Relaxed structures from a DFT study of interstitial H in amorphous Ga-Zn oxide (Ga:Zn = 5:1)

They can include metastable forms and reference structures, such as a clean host or a free molecule. Learned potentials proposed many of the starting structures, and made any amorphous part.

A periodic cell (Ga60HO102Zn12, charge -1), relaxed in r2SCAN:
175
Lattice="12.803 0 0 0 12.803 0 0 0 12.803" pbc="T T T"
O 0.483 2.185 0.013
O 2.434 8.142 0.113
O 7.664 9.288 0.096
Ga 2.388 9.939 0.195
Zn 11.898 10.476 0.237
O 10 1.399 0.318
Ga 9.552 3.117 0.288
Ga 3.975 7.238 0.422
O 5.325 0.265 0.606
O 7.607 6.331 0.616
O 8.964 11.775 0.637
Ga 2.169 2.21 0.796
O 11.006 4.251 0.819
O 12.633 7.303 0.892
O 10.444 9.214 0.874
Ga 7.139 12.477 0.99
O 5.547 4.255 1.129
Ga 5.841 2.138 1.195
Ga 7.028 7.955 1.212
O 11.943 12.183 1.189
O 2.286 0.365 1.334
O 1.058 10.457 1.4
O 3.832 10.52 1.388
Ga 10.269 0.027 1.585
O 8.337 3.594 1.618
Zn 1.172 6.021 1.611
Ga 3.961 12.362 1.593
O 5.231 8.027 1.679
Ga 8.748 10.156 1.702
Ga 7.131 4.997 1.767
O 3.12 6.14 1.877
Ga 11.417 8.081 2.011
O 7.286 1.279 2.068
Ga 0.713 12.39 2.123
O 4.318 2.252 2.204
O 1.902 3.346 2.227
Zn 3.788 4.186 2.289
O 6.965 11.151 2.28
Ga 10.961 5.006 2.524
O 8.122 8.6 2.601
O 10.305 6.762 2.775
Ga 4.446 9.312 2.789
O 12.721 5.32 2.932
O 9.902 11.04 2.857
Ga 8.677 2.313 2.996
O 0.06 1.131 3.073
Ga 1.237 9.599 3.065
O 9.992 0.975 3.158
O 7.409 5.82 3.332
O 2.773 8.627 3.347
O 4.592 12.589 3.321
O 12.512 8.658 3.404
O 10.165 3.768 3.548
Ga 1.203 2.463 3.702
Ga 3.43 6.659 3.676
O 1.225 11.376 3.721
Ga 4.359 1.506 3.891
O 4.408 5.013 3.933
Ga 9.004 7.563 3.871
Ga 6.179 11.64 3.881
O 4.929 7.648 4.285
O 5.155 10.137 4.308
Ga 11.386 0.816 4.43
O 2.801 2.173 4.622
Ga 6.358 6.497 4.622
Ga 9.798 10.617 4.594
Ga 0.337 5.173 4.704
O 1.969 6.094 4.739
O 8.212 2.634 4.772
O 10.171 8.791 4.9
O 5.456 2.515 4.963
O 0.434 3.399 5.096
O 6.569 0.056 5.187
Ga 9.803 3.478 5.325
O 7.859 7.407 5.285
Zn 11.985 8.025 5.263
O 8.048 10.677 5.274
Ga 1.41 12.187 5.342
O 10.854 11.928 5.375
Ga 4.774 4.163 5.53
O 0.141 0.674 5.553
O 10.896 2.074 5.746
O 11.982 6.094 5.765
Ga 4.558 8.995 5.769
O 3.018 0.011 5.851
Ga 6.988 1.809 5.89
O 5.835 5.555 6.12
O 0.939 8.358 6.21
Zn 7.873 8.994 6.291
Ga 2.105 6.909 6.376
Ga 3.045 1.96 6.521
O 9.65 4.772 6.557
O 3.8 7.477 6.613
O 3.348 10.195 6.606
Ga 7.38 11.851 6.617
Ga 12.569 2.244 6.679
O 0.633 11.171 6.726
O 3.58 3.772 6.855
O 5.98 8.634 7.036
Ga 11.738 11.963 7
O 8.072 0.672 7.148
Ga 1.669 9.73 7.194
Ga 4.006 12.046 7.182
O 6.689 3.076 7.302
Ga 11.28 5.342 7.414
O 5.687 11.357 7.36
O 4.468 1.175 7.503
O 1.512 1.843 7.538
Ga 5.491 6.771 7.524
O 12.23 3.748 7.79
Zn 8.103 4.44 7.772
O 1.765 6.007 7.912
O 7.925 10.408 7.9
O 12.086 0.674 8.044
O 7.208 6.137 8.236
O 11.966 6.954 8.377
O 10.853 11.146 8.427
Ga 5.517 2.307 8.511
Zn 3.3 4.75 8.537
Ga 6.137 9.951 8.544
O 9.5 8.279 8.556
Ga 1.273 0.356 8.737
O 2.872 11.98 8.707
O 9.133 2.924 8.834
Ga 8.396 1.263 8.879
Ga 0.872 7.229 8.926
O 1.413 9.062 8.927
Ga 9.445 10.124 8.93
O 4.446 6.321 8.991
O 10.175 5.375 9.098
Ga 7.957 7.429 9.226
Zn 0.499 3.368 9.321
O 6.67 1.289 9.562
O 0.375 11.782 9.64
O 4.488 3.242 9.722
Ga 10.596 7.1 9.664
O 6.511 8.451 9.653
Ga 11.345 12.686 9.767
O 9.376 0.107 9.911
O 2.097 4.15 10.026
Ga 10.164 3.797 10.056
O 5.39 10.708 10.122
O 1.486 1.573 10.155
Ga 1.158 10.321 10.301
Ga 3.875 11.723 10.277
Ga 3.13 2.294 10.58
Ga 5.169 6.603 10.625
O 1.125 6.856 10.716
O 8.861 10.163 10.675
O 4.208 0.638 10.808
O 11.873 3.537 10.8
O 8.813 7.07 10.814
O 6.234 5.163 11.059
O 11.246 7.883 11.159
Ga 6.001 0.897 11.252
Zn 12.499 1.346 11.273
O 2.674 10.803 11.343
Ga 2.086 5.385 11.354
Zn 6.357 9.457 11.404
Ga 8.953 11.875 11.451
O 9.094 3.959 11.553
O 10.905 11.571 11.578
Zn 8.016 5.546 11.673
O 0.407 9.619 11.813
O 3.824 5.693 11.907
O 5.182 7.908 11.891
Zn 9.477 8.659 11.908
O 7.213 12.464 11.868
Ga 5.088 4.044 12.011
Ga 0.109 7.794 11.967
H 11.225 12.386 12.011
O 6.166 2.482 12.193
O 3.372 2.929 12.334
Ga 12.459 3.814 12.586
O 1.004 5.006 12.748

A periodic cell (Ga60HO102Zn12, charge -1), relaxed in HSE06:
175
Lattice="12.803 0 0 0 12.803 0 0 0 12.803" pbc="T T T"
O 0.488 2.191 0.013
O 2.447 8.16 0.112
O 7.659 9.279 0.092
Ga 2.397 9.949 0.197
Zn 11.892 10.488 0.229
O 9.996 1.407 0.327
Ga 9.55 3.123 0.298
Ga 3.972 7.246 0.429
O 5.331 0.253 0.62
O 7.586 6.323 0.623
O 8.962 11.775 0.636
Ga 2.167 2.208 0.796
O 11.009 4.243 0.831
O 12.634 7.31 0.882
O 10.449 9.215 0.877
Ga 7.145 12.474 0.992
O 5.545 4.247 1.149
Ga 5.844 2.115 1.202
Ga 7.03 7.953 1.215
O 11.944 12.187 1.196
O 2.289 0.368 1.336
O 1.065 10.466 1.393
O 3.831 10.529 1.394
Ga 10.27 0.031 1.581
O 8.334 3.587 1.627
Zn 1.167 6.022 1.605
Ga 3.961 12.366 1.602
O 5.233 8.043 1.671
Ga 8.753 10.158 1.698
Ga 7.131 4.989 1.776
O 3.12 6.15 1.883
Ga 11.423 8.081 2.006
O 7.295 1.275 2.065
Ga 0.715 12.393 2.123
O 4.328 2.242 2.208
O 1.914 3.332 2.23
Zn 3.788 4.179 2.305
O 6.97 11.156 2.284
Ga 10.966 5.009 2.531
O 8.134 8.599 2.59
O 10.312 6.766 2.773
Ga 4.441 9.311 2.789
O 12.722 5.321 2.938
O 9.892 11.047 2.857
Ga 8.682 2.307 2.998
O 0.072 1.128 3.08
Ga 1.24 9.606 3.054
O 10.009 0.983 3.151
O 7.386 5.813 3.334
O 2.773 8.637 3.345
O 4.591 12.591 3.327
O 12.522 8.658 3.39
O 10.157 3.782 3.552
Ga 1.213 2.456 3.706
Ga 3.431 6.657 3.68
O 1.221 11.376 3.714
Ga 4.367 1.507 3.893
O 4.386 5.007 3.948
Ga 9.023 7.588 3.869
Ga 6.171 11.64 3.876
O 4.926 7.647 4.281
O 5.158 10.132 4.304
Ga 11.393 0.819 4.43
O 2.806 2.151 4.622
Ga 6.363 6.509 4.625
Ga 9.807 10.627 4.592
Ga 0.347 5.172 4.707
O 1.967 6.11 4.746
O 8.226 2.618 4.772
O 10.187 8.801 4.883
O 5.466 2.517 4.956
O 0.452 3.401 5.09
O 6.585 0.049 5.177
Ga 9.808 3.474 5.322
O 7.869 7.417 5.267
Zn 11.999 8.02 5.254
O 8.072 10.679 5.292
Ga 1.404 12.183 5.336
O 10.863 11.933 5.372
O 0.145 0.674 5.548
Ga 4.785 4.161 5.533
O 10.914 2.083 5.735
O 11.988 6.087 5.765
Ga 4.559 8.997 5.772
Ga 6.992 1.804 5.884
O 3.009 12.797 5.853
O 5.834 5.565 6.116
O 0.944 8.356 6.225
Zn 7.859 9 6.285
Ga 2.115 6.916 6.382
Ga 3.048 1.951 6.517
O 9.661 4.756 6.564
O 3.81 7.479 6.61
O 3.347 10.188 6.615
Ga 7.38 11.851 6.617
Ga 12.581 2.241 6.676
O 0.625 11.159 6.709
O 3.587 3.76 6.844
O 5.981 8.637 7.032
Ga 11.742 11.963 6.999
O 8.058 0.672 7.154
Ga 1.665 9.733 7.197
Ga 4.003 12.04 7.179
O 6.69 3.07 7.293
Ga 11.288 5.333 7.414
O 5.686 11.354 7.351
O 4.48 1.162 7.473
O 1.519 1.829 7.53
Ga 5.495 6.775 7.526
O 12.247 3.747 7.784
Zn 8.103 4.441 7.772
O 1.776 6.026 7.918
O 7.923 10.421 7.908
O 12.092 0.672 8.035
O 7.21 6.145 8.236
O 11.967 6.947 8.382
O 10.846 11.156 8.421
Ga 5.514 2.295 8.491
Zn 3.298 4.736 8.533
Ga 6.142 9.966 8.546
O 9.498 8.286 8.565
Ga 1.274 0.358 8.738
O 2.881 11.993 8.709
Ga 8.39 1.267 8.88
O 9.12 2.928 8.858
Ga 0.87 7.234 8.928
O 1.408 9.066 8.928
Ga 9.443 10.132 8.93
O 4.454 6.31 8.988
O 10.189 5.37 9.102
Ga 7.952 7.439 9.225
Zn 0.489 3.368 9.336
O 6.665 1.3 9.561
O 6.52 8.474 9.639
O 0.38 11.775 9.62
O 4.459 3.219 9.672
Ga 10.59 7.097 9.655
Ga 11.342 12.692 9.756
O 9.371 0.111 9.908
O 2.089 4.161 10.031
O 1.496 1.578 10.149
Ga 10.154 3.803 10.071
O 5.379 10.709 10.12
Ga 1.153 10.322 10.302
Ga 3.871 11.725 10.28
Ga 3.138 2.29 10.577
Ga 5.134 6.561 10.638
O 1.115 6.864 10.719
O 8.873 10.172 10.674
O 4.213 0.634 10.817
O 11.862 3.538 10.809
O 8.798 7.061 10.806
O 6.204 5.136 11.079
Ga 6.005 0.905 11.248
O 11.228 7.867 11.157
Zn 12.513 1.338 11.275
O 2.666 10.805 11.341
Ga 2.069 5.39 11.354
Zn 6.335 9.433 11.399
Ga 8.949 11.88 11.446
O 9.097 3.97 11.569
O 10.895 11.582 11.584
Zn 7.993 5.547 11.673
O 0.39 9.618 11.801
O 3.803 5.69 11.92
O 5.178 7.88 11.881
Zn 9.466 8.658 11.9
O 7.221 12.486 11.873
Ga 0.087 7.8 11.958
H 11.209 12.399 12.004
Ga 5.073 4.041 12.064
O 6.147 2.476 12.206
O 3.372 2.926 12.331
Ga 12.452 3.81 12.588
O 0.992 5.003 12.745

A periodic cell (Ga60HO102Zn12, charge -1), relaxed in r2SCAN:
175
Lattice="12.803 0 0 0 12.803 0 0 0 12.803" pbc="T T T"
O 0.405 2.205 0.04
O 2.425 8.167 0.081
O 7.721 9.249 0.118
Ga 9.562 3.164 0.221
Ga 2.368 9.971 0.201
O 10.145 1.445 0.329
Ga 3.956 7.228 0.412
O 5.359 0.213 0.649
O 7.576 6.314 0.626
O 9.058 11.766 0.617
O 10.998 4.307 0.73
Ga 2.102 2.217 0.784
O 12.672 7.38 0.795
O 10.521 9.32 0.798
Ga 7.184 12.481 0.978
O 5.479 4.218 1.088
O 11.991 12.293 1.149
Ga 5.814 2.09 1.187
Ga 7.036 7.935 1.25
O 2.279 0.368 1.336
O 1.034 10.478 1.412
O 3.81 10.52 1.43
O 8.325 3.588 1.535
Zn 1.159 6.051 1.528
Ga 8.783 10.136 1.647
Ga 3.961 12.365 1.624
Ga 7.062 4.949 1.725
O 5.23 8.019 1.682
Ga 10.259 12.714 1.709
O 3.111 6.138 1.857
Ga 11.466 8.149 1.929
O 7.321 1.28 2.038
Ga 0.757 12.374 2.172
O 4.344 2.204 2.268
O 1.923 3.299 2.265
Zn 3.784 4.143 2.278
O 7.031 11.167 2.276
Ga 10.95 5.061 2.433
O 8.155 8.613 2.602
O 10.316 6.832 2.692
Ga 4.426 9.297 2.781
O 9.928 11.044 2.836
Ga 8.673 2.344 2.941
O 12.704 5.376 2.858
O 9.996 1.011 3.15
Ga 1.25 9.611 3.067
O 0.082 1.09 3.159
O 7.317 5.723 3.312
O 2.763 8.609 3.349
O 12.508 8.69 3.379
O 4.542 12.54 3.384
O 10.128 3.83 3.459
Ga 3.391 6.613 3.671
Ga 1.214 2.468 3.768
O 1.268 11.387 3.753
Ga 9.056 7.598 3.869
Ga 6.181 11.608 3.871
Ga 4.316 1.469 3.954
O 4.293 4.936 3.974
O 4.887 7.58 4.316
O 5.212 10.068 4.282
Ga 11.38 0.861 4.452
Ga 0.268 5.182 4.642
Ga 6.341 6.438 4.626
Ga 9.762 10.636 4.584
O 8.168 2.668 4.705
O 1.917 6.088 4.734
O 2.745 2.036 4.752
O 10.164 8.823 4.899
O 5.409 2.48 5.011
O 0.41 3.441 5.082
O 6.531 0.039 5.184
Ga 9.747 3.557 5.232
O 7.852 7.383 5.231
Zn 12.002 8.06 5.228
O 8.011 10.674 5.255
O 10.801 11.956 5.323
Ga 1.312 12.169 5.405
Ga 4.688 4.102 5.576
O 0.067 0.682 5.686
O 10.826 2.158 5.675
O 11.866 6.127 5.659
Ga 4.527 8.957 5.747
Ga 6.99 1.802 5.844
O 5.767 5.514 6.127
Zn 7.825 8.979 6.245
O 2.785 12.802 6.206
O 0.914 8.255 6.258
O 9.495 4.86 6.437
Ga 2.099 6.823 6.394
O 3.277 10.185 6.442
O 0.466 11.008 6.598
Ga 7.334 11.845 6.62
Ga 2.849 1.885 6.729
O 3.76 7.467 6.676
Ga 12.294 2.138 6.889
O 3.514 3.697 6.945
O 5.963 8.623 7.022
Ga 11.679 11.939 6.957
O 8.086 0.668 7.08
Ga 1.639 9.701 7.131
O 6.619 3.034 7.282
Ga 11.093 5.455 7.292
O 5.66 11.332 7.403
Ga 3.91 11.925 7.355
Ga 5.463 6.766 7.521
O 4.29 1.112 7.746
O 12.003 3.854 7.693
Zn 8.011 4.429 7.699
O 1.264 2.042 7.836
O 11.534 0.692 7.933
O 1.679 5.936 7.941
O 7.949 10.413 7.892
O 7.17 6.119 8.204
O 11.949 6.946 8.342
O 10.954 11 8.433
Ga 5.519 2.228 8.534
Zn 0.784 4.125 8.607
O 9.479 8.277 8.557
Ga 6.199 9.923 8.568
O 9.146 3.006 8.722
Zn 3.537 4.599 8.692
Ga 8.517 1.305 8.766
Ga 0.844 7.312 8.888
O 1.383 9.123 8.888
Ga 9.462 10.107 8.938
O 3.074 11.388 8.93
O 10.009 5.513 8.995
O 4.44 6.288 9.004
Ga 7.988 7.342 9.223
Ga 1.256 1.004 9.544
O 6.802 1.315 9.505
O 6.533 8.373 9.642
O 0.519 12.064 9.575
Ga 11.38 12.578 9.626
Ga 10.625 7.154 9.651
O 9.48 0.206 9.858
O 4.537 3.159 9.852
Ga 10.107 3.94 9.964
O 2.064 4.126 9.968
Ga 1.443 10.576 10.129
O 5.702 10.703 10.227
O 12.345 1.392 10.371
H 12.093 2.379 10.387
Ga 4.137 11.595 10.408
Ga 3.185 2 10.599
Ga 5.174 6.597 10.636
O 11.791 3.795 10.71
O 1.139 6.89 10.666
O 9.007 10.252 10.714
O 4.447 0.534 10.812
O 8.836 7.09 10.85
O 6.23 5.152 11.048
O 11.315 7.981 11.101
Ga 6.199 0.941 11.196
Ga 2.062 5.382 11.283
Zn 6.469 9.363 11.426
Ga 9.156 11.994 11.442
O 9.025 3.938 11.476
O 2.794 10.907 11.466
O 11.112 11.962 11.46
Zn 8 5.562 11.685
O 0.524 9.788 11.655
Ga 5.053 3.976 11.923
O 3.801 5.67 11.866
O 5.177 7.9 11.897
Ga 0.217 7.959 11.891
Zn 9.546 8.688 11.887
O 7.405 12.59 11.896
O 6.196 2.476 12.204
O 3.358 2.803 12.314
Zn 11.891 0.847 12.352
Ga 12.443 3.847 12.445
O 1.043 4.959 12.713
Zn 11.903 10.646 12.751

A periodic cell (Ga60HO102Zn12, charge -1), relaxed in HSE06:
175
Lattice="12.803 0 0 0 12.803 0 0 0 12.803" pbc="T T T"
O 0.407 2.204 0.046
O 2.437 8.18 0.083
O 7.714 9.245 0.113
Ga 9.56 3.17 0.232
Ga 2.376 9.976 0.206
O 10.144 1.454 0.336
Ga 3.951 7.232 0.417
O 7.559 6.31 0.64
O 9.061 11.768 0.618
O 5.368 0.205 0.662
O 10.997 4.301 0.748
Ga 2.102 2.21 0.778
O 12.674 7.39 0.785
O 10.521 9.319 0.801
Ga 7.192 12.478 0.982
O 5.477 4.208 1.091
Ga 5.824 2.073 1.195
Ga 7.035 7.938 1.248
O 11.994 12.296 1.155
O 2.286 0.369 1.34
O 1.048 10.489 1.411
O 3.814 10.529 1.43
O 8.32 3.579 1.545
Zn 1.157 6.05 1.511
Ga 8.789 10.137 1.642
Ga 3.966 12.369 1.631
Ga 7.057 4.939 1.73
O 5.231 8.033 1.675
Ga 10.262 12.719 1.707
O 3.113 6.147 1.86
Ga 11.472 8.149 1.924
O 7.333 1.274 2.037
Ga 0.762 12.378 2.173
O 4.365 2.199 2.277
O 1.939 3.286 2.258
Zn 3.791 4.137 2.288
O 7.036 11.171 2.281
Ga 10.952 5.064 2.443
O 8.164 8.612 2.588
O 10.323 6.838 2.694
Ga 4.424 9.3 2.777
O 9.918 11.054 2.834
Ga 8.679 2.339 2.946
O 12.705 5.384 2.856
O 10.015 1.02 3.144
Ga 1.254 9.62 3.063
O 0.097 1.089 3.168
O 7.278 5.685 3.323
O 2.765 8.623 3.345
O 12.517 8.694 3.366
O 4.544 12.544 3.388
O 10.119 3.843 3.466
Ga 3.394 6.613 3.671
Ga 1.227 2.47 3.765
O 1.26 11.39 3.753
Ga 9.077 7.627 3.865
Ga 6.174 11.612 3.866
Ga 4.323 1.471 3.959
O 4.261 4.928 3.99
O 4.886 7.577 4.313
O 5.215 10.066 4.275
Ga 11.392 0.868 4.452
Ga 0.279 5.195 4.636
Ga 6.345 6.445 4.63
Ga 9.772 10.65 4.582
O 8.18 2.652 4.71
O 1.914 6.122 4.733
O 2.751 2.025 4.752
O 10.179 8.839 4.886
O 5.413 2.479 5.02
O 0.431 3.458 5.061
O 6.547 0.034 5.177
Ga 9.75 3.555 5.233
O 7.862 7.389 5.206
Zn 12.014 8.06 5.222
O 8.035 10.676 5.273
O 10.815 11.962 5.321
Ga 1.31 12.177 5.402
Ga 4.691 4.102 5.58
O 0.072 0.69 5.687
O 10.841 2.166 5.668
O 11.875 6.127 5.658
Ga 4.532 8.96 5.746
Ga 6.995 1.798 5.844
O 5.761 5.522 6.125
Zn 7.813 8.98 6.233
O 2.788 12.794 6.199
O 0.918 8.276 6.266
O 9.509 4.843 6.449
Ga 2.106 6.851 6.389
O 3.281 10.181 6.446
O 0.472 11.022 6.6
Ga 7.338 11.845 6.62
Ga 2.857 1.875 6.724
O 3.77 7.475 6.675
Ga 12.291 2.132 6.896
O 3.521 3.687 6.946
O 5.969 8.626 7.013
Ga 11.683 11.941 6.957
O 8.075 0.668 7.09
Ga 1.642 9.718 7.138
O 6.623 3.022 7.288
Ga 11.105 5.444 7.295
O 5.661 11.331 7.396
Ga 3.91 11.92 7.35
Ga 5.467 6.775 7.521
O 4.294 1.099 7.735
O 12.028 3.854 7.68
Zn 8.015 4.428 7.71
O 1.275 2.04 7.828
O 11.546 0.689 7.934
O 1.668 5.966 7.923
O 7.948 10.43 7.902
O 7.171 6.126 8.204
O 11.935 6.954 8.335
O 10.947 11.011 8.429
Ga 5.526 2.201 8.527
Zn 0.86 4.132 8.511
O 9.47 8.284 8.563
Ga 6.205 9.942 8.571
Zn 3.588 4.567 8.709
Ga 8.508 1.303 8.774
O 9.129 3.004 8.753
Ga 0.827 7.322 8.879
O 1.372 9.13 8.886
Ga 9.461 10.113 8.937
O 3.069 11.391 8.92
O 10.027 5.5 9.005
O 4.45 6.28 9
Ga 7.973 7.357 9.221
Ga 1.248 1.004 9.538
O 6.796 1.296 9.512
Ga 10.61 7.151 9.639
O 6.533 8.398 9.626
O 0.517 12.064 9.58
Ga 11.379 12.581 9.628
O 4.544 3.127 9.84
O 9.481 0.208 9.858
O 2.073 4.143 9.945
Ga 10.088 3.939 9.99
Ga 1.419 10.569 10.137
O 5.681 10.701 10.229
O 12.351 1.39 10.368
H 12.086 2.372 10.399
Ga 4.117 11.588 10.402
Ga 3.196 1.985 10.596
O 11.751 3.751 10.748
Ga 5.133 6.558 10.654
O 1.124 6.9 10.657
O 9.023 10.259 10.712
O 4.443 0.517 10.827
O 8.813 7.085 10.84
O 6.2 5.13 11.066
O 11.291 7.96 11.098
Ga 6.193 0.929 11.203
Ga 2.041 5.385 11.262
Zn 6.441 9.347 11.421
Ga 9.156 11.996 11.439
O 9.011 3.95 11.499
O 2.777 10.894 11.457
O 11.107 11.973 11.462
O 0.499 9.781 11.65
Zn 7.973 5.567 11.69
O 3.774 5.668 11.868
O 5.175 7.873 11.893
Ga 0.188 7.958 11.877
Zn 9.532 8.685 11.88
O 7.411 12.595 11.904
Ga 5.04 3.959 11.956
O 6.181 2.459 12.213
O 3.356 2.798 12.308
Zn 11.884 0.853 12.353
Ga 12.434 3.839 12.458
O 1.026 4.962 12.693
Zn 11.895 10.654 12.752
